Relaxed point defects in GeIn3Ir5PtS4 (P2)

Each is one defect in a periodic cell, named by the atoms that it adds and removes. Nearby atoms may have rearranged, and its site needn't be the most stable one. Unless it was free, the lattice is the bulk crystal's, which may come from another functional.

In in place of one Ge atom (Ge9In31Ir50Pt10S40, charge -1), relaxed in r2SCAN:
140
Lattice="3.1343 -11.2192 9.2092 -9.7334 -11.2192 0.0187 0.1653 -5.6096 -13.8232" pbc="T T T"
S -3.035 -11.236 -12.179
In -6.355 -16.804 -11.519
In -1.485 -8.401 -11.531
S -4.717 -14.01 -10.857
S 0.068 -5.594 -10.836
In -8.001 -19.612 -9.211
Ir -5.285 -18.086 -9.217
Pt -8 -16.938 -9.197
Ir -5.676 -15.322 -9.219
Ir -3.134 -14.342 -9.21
In -7.999 -14.005 -9.213
Ir -5.286 -12.481 -9.215
Ir -0.98 -12.478 -9.206
Ge -3.132 -11.218 -9.216
Ir -0.592 -9.71 -9.212
Ir -3.135 -8.734 -9.214
Ir -0.99 -6.871 -9.207
S -6.334 -22.417 -7.572
S -6.335 -16.809 -7.576
S -1.551 -14.002 -7.563
S -6.339 -11.202 -7.577
S -1.552 -8.401 -7.567
In -4.786 -19.607 -6.901
In 0.087 -16.801 -6.9
In -4.793 -14.006 -6.903
In 0.075 -11.178 -6.915
In 0.08 -5.575 -6.911
S 1.699 -13.982 -6.254
S -8.025 -19.615 -6.239
S -3.253 -16.8 -6.239
S -8.026 -14.01 -6.238
S -3.242 -11.201 -6.233
Ir -6.433 -25.346 -4.594
Ir -4.226 -23.667 -4.579
Ge -6.428 -22.441 -4.598
Ir -3.868 -20.902 -4.602
Ir -6.436 -19.953 -4.599
In -1.548 -19.607 -4.607
Ir 0.948 -18.184 -4.628
Ir -8.589 -18.076 -4.604
Ir -4.297 -18.075 -4.587
Pt -1.602 -16.894 -4.606
Ge -6.438 -16.819 -4.596
Ir -8.982 -15.312 -4.585
Ir -3.898 -15.302 -4.596
Ir 0.801 -15.335 -4.608
Ir -6.443 -14.334 -4.593
In -1.551 -13.999 -4.603
Ir -8.584 -12.47 -4.6
Ir -4.294 -12.471 -4.586
Ir 1.093 -12.444 -4.633
Pt -1.585 -11.312 -4.603
Ge -6.436 -11.209 -4.591
Ir -3.899 -9.705 -4.598
Ir 0.742 -9.688 -4.608
In -1.579 -8.382 -4.605
Ir -4.285 -6.867 -4.587
Pt -1.572 -5.708 -4.609
S -4.83 -25.202 -2.955
S -4.849 -19.619 -2.956
S 0.064 -16.806 -2.987
S 0.077 -11.181 -2.972
S 0.088 -5.588 -2.976
S -4.857 -14.006 -2.947
S -4.851 -8.402 -2.95
In -3.21 -22.404 -2.302
In -8.082 -19.62 -2.291
In -3.222 -16.795 -2.299
In -8.082 -14.007 -2.272
In 1.657 -14.004 -2.319
In -3.215 -11.184 -2.298
In -3.208 -5.583 -2.297
S -6.53 -22.429 -1.621
S -1.583 -19.626 -1.65
S -6.525 -16.844 -1.625
S -1.584 -14.022 -1.646
S -6.5 -11.198 -1.611
S -1.574 -8.412 -1.645
S -1.608 -2.818 -1.639
Pt -4.865 -22.549 0.003
Ir -7.186 -20.944 0.024
Ir -2.544 -20.934 -0.007
In -4.868 -19.62 0.004
Ir -7.586 -18.117 0.018
Ir -2.15 -18.093 -0.01
Pt -4.861 -16.949 0.003
Ge -0.003 -16.827 -0.01
Ir -7.201 -15.378 0.02
Ir -2.55 -15.319 0.001
Ir 2.547 -15.322 0.009
Ir 0.002 -14.347 -0.004
In -4.871 -14.007 0.007
Ir -7.376 -12.579 0.031
Ir -2.138 -12.485 -0.009
Ir 2.152 -12.488 0
Pt -4.83 -11.294 0.003
In -9.729 -11.229 0.021
Ge 0.005 -11.223 0
Ir -7.232 -9.728 0.015
Ir -2.53 -9.713 0.004
Ir 0.009 -8.744 0.001
In -4.875 -8.401 0.008
Ir -2.128 -6.893 0.002
Pt -4.852 -5.721 0.002
Ge 0.008 -5.581 0.002
Ir -2.52 -4.157 0.004
Ir 0.004 -3.052 0.002
S -3.202 -16.817 1.632
S 1.585 -14.012 1.647
S -3.183 -11.208 1.642
S 1.588 -8.415 1.65
S -8.115 -14.037 1.661
In -6.514 -22.411 2.315
In -1.654 -19.616 2.304
In -6.518 -16.807 2.315
In -1.646 -14.009 2.305
In -1.64 -8.408 2.312
S -4.888 -19.618 2.969
S -0.103 -16.808 2.979
S -4.884 -14.011 2.967
S -0.101 -11.198 2.98
S -0.089 -5.591 2.977
Ir -5.847 -20.922 4.613
Ir -3.306 -19.943 4.618
Ir -5.45 -18.084 4.61
Ge -3.298 -16.823 4.614
Ir -5.841 -15.317 4.615
Ir -0.759 -15.316 4.619
Ir -3.301 -14.34 4.611
In 1.562 -13.998 4.62
Ir -1.149 -12.476 4.619
Pt 1.566 -11.324 4.596
Ge -3.298 -11.216 4.614
Ir -0.756 -9.711 4.63
In 1.564 -8.389 4.623
Pt 1.571 -5.711 4.604
S -6.507 -22.418 6.242
S -1.718 -14.005 6.26
In -4.957 -19.607 6.936
S -3.378 -16.789 7.583

Ir in place of one Pt atom (Ge10In30Ir51Pt9S40, charge -1), relaxed in r2SCAN:
140
Lattice="3.1343 -11.2192 9.2092 -9.7334 -11.2192 0.0187 0.1653 -5.6096 -13.8232" pbc="T T T"
S -3.056 -11.204 -12.182
In -6.351 -16.791 -11.508
In -1.479 -8.407 -11.515
S -4.715 -14.02 -10.85
S 0.071 -5.592 -10.841
In -8 -19.607 -9.197
Ir -5.286 -18.086 -9.213
Pt -8.001 -16.931 -9.197
Ge -3.132 -16.826 -9.207
Ir -5.675 -15.321 -9.203
Ir -3.132 -14.342 -9.204
In -7.998 -13.998 -9.21
Ir -5.281 -12.481 -9.218
Ir -0.977 -12.479 -9.2
Ge -3.128 -11.216 -9.235
Ir -0.589 -9.708 -9.199
Ir -3.132 -8.729 -9.21
Ir -0.981 -6.868 -9.201
S -6.337 -22.42 -7.576
S -6.339 -16.813 -7.569
S -1.545 -14.011 -7.56
S -6.338 -11.204 -7.581
S -1.551 -8.398 -7.559
In -4.788 -19.625 -6.898
In 0.086 -16.801 -6.909
In -4.782 -14.005 -6.898
In 0.08 -11.189 -6.91
In 0.075 -5.576 -6.905
S 1.717 -14.015 -6.258
S -8.03 -19.617 -6.239
S -3.232 -16.818 -6.226
S -8.022 -14.017 -6.238
S -3.233 -11.204 -6.23
Ir -6.431 -25.557 -4.592
Ir -4.279 -23.695 -4.605
Ge -6.423 -22.436 -4.608
Ir -3.899 -20.924 -4.61
Ir -6.447 -19.95 -4.595
In -1.567 -19.638 -4.603
Ir -4.29 -18.087 -4.583
Ir 1.158 -18.087 -4.623
Pt -1.566 -16.947 -4.606
Ge -6.438 -16.829 -4.589
Ir -8.983 -15.316 -4.586
Ir -3.89 -15.321 -4.59
Ir 0.758 -15.322 -4.609
Ir -6.436 -14.343 -4.593
In -1.566 -14.005 -4.605
Ir -8.584 -12.476 -4.604
Ir -4.285 -12.478 -4.585
Ir 1.147 -12.474 -4.625
Pt -1.571 -11.326 -4.606
Ge -6.432 -11.215 -4.601
Ir -3.892 -9.71 -4.593
Ir 0.747 -9.709 -4.614
In -1.573 -8.386 -4.592
Ir -4.288 -6.871 -4.587
Ir 1.136 -6.863 -4.616
Pt -1.578 -5.709 -4.592
S -4.854 -19.63 -2.951
S 0.097 -16.82 -2.979
S 0.094 -11.204 -2.981
S -4.853 -8.406 -2.951
S 0.086 -5.59 -2.971
S -4.84 -25.221 -2.949
S -4.85 -14.012 -2.947
In -3.156 -22.413 -2.33
In -3.216 -16.801 -2.3
In -8.086 -14.003 -2.283
In 1.658 -14.007 -2.308
In -3.213 -11.182 -2.296
In 1.645 -8.395 -2.305
In -3.278 -5.583 -2.266
S -6.527 -22.422 -1.621
S -1.582 -19.621 -1.647
S -6.533 -16.81 -1.615
S -1.584 -14.013 -1.646
S -6.526 -11.192 -1.617
S -1.591 -8.394 -1.645
S -1.581 -2.804 -1.639
Pt -4.858 -22.542 -0.009
Ir -7.186 -20.93 0.018
Ir -2.537 -20.932 -0.004
In -4.862 -19.613 -0.003
Ir -7.579 -18.084 0.03
Ir -2.148 -18.088 -0.01
Pt -4.863 -16.934 0.002
Ge 0.003 -16.825 -0.001
Ir -7.179 -15.317 0.026
Ir -2.542 -15.32 0
Ir 2.545 -15.32 0.007
Ir 0.001 -14.341 -0.002
In -4.862 -13.993 0.012
Ir -7.572 -12.472 0.024
Ir -2.148 -12.478 -0.006
Ir 2.155 -12.479 0.004
Pt -4.862 -11.313 0.006
Ge -9.726 -11.214 0.019
Ge 0.003 -11.21 -0.008
Ir -7.178 -9.702 0.024
Ir -2.547 -9.706 -0.002
Ir 0.001 -8.726 -0.004
In -4.863 -8.348 0.01
Ir -2.152 -6.867 0.01
Ir -4.866 -5.696 0.007
Ge -0.007 -5.608 0.014
Ir -2.534 -4.095 0.026
Ir 0.013 -3.122 0.002
S -3.204 -16.813 1.632
S 1.585 -14.008 1.647
S -3.2 -11.197 1.633
S 1.587 -8.403 1.645
S -8.138 -14.004 1.667
In -6.51 -22.407 2.31
In -1.651 -19.617 2.306
In -6.513 -16.798 2.315
In -1.65 -14.009 2.309
In -1.647 -8.386 2.305
S -4.887 -19.623 2.965
S -0.1 -16.812 2.984
S -4.884 -14.009 2.969
S -0.096 -11.201 2.979
S -0.097 -5.588 2.983
Ir -5.843 -20.929 4.614
Ir -3.303 -19.95 4.611
Ir -5.455 -18.087 4.604
Ge -3.302 -16.823 4.639
Ir -5.843 -15.318 4.612
Ir -0.762 -15.321 4.622
Ir -3.302 -14.336 4.617
In 1.561 -14.001 4.621
Ir -1.148 -12.478 4.621
Pt 1.569 -11.323 4.601
Ir -0.753 -9.71 4.618
In 1.569 -8.391 4.604
Pt 1.568 -5.711 4.603
S -6.502 -22.421 6.248
S -1.716 -14.006 6.262
In -4.949 -19.604 6.924
S -3.379 -16.809 7.588
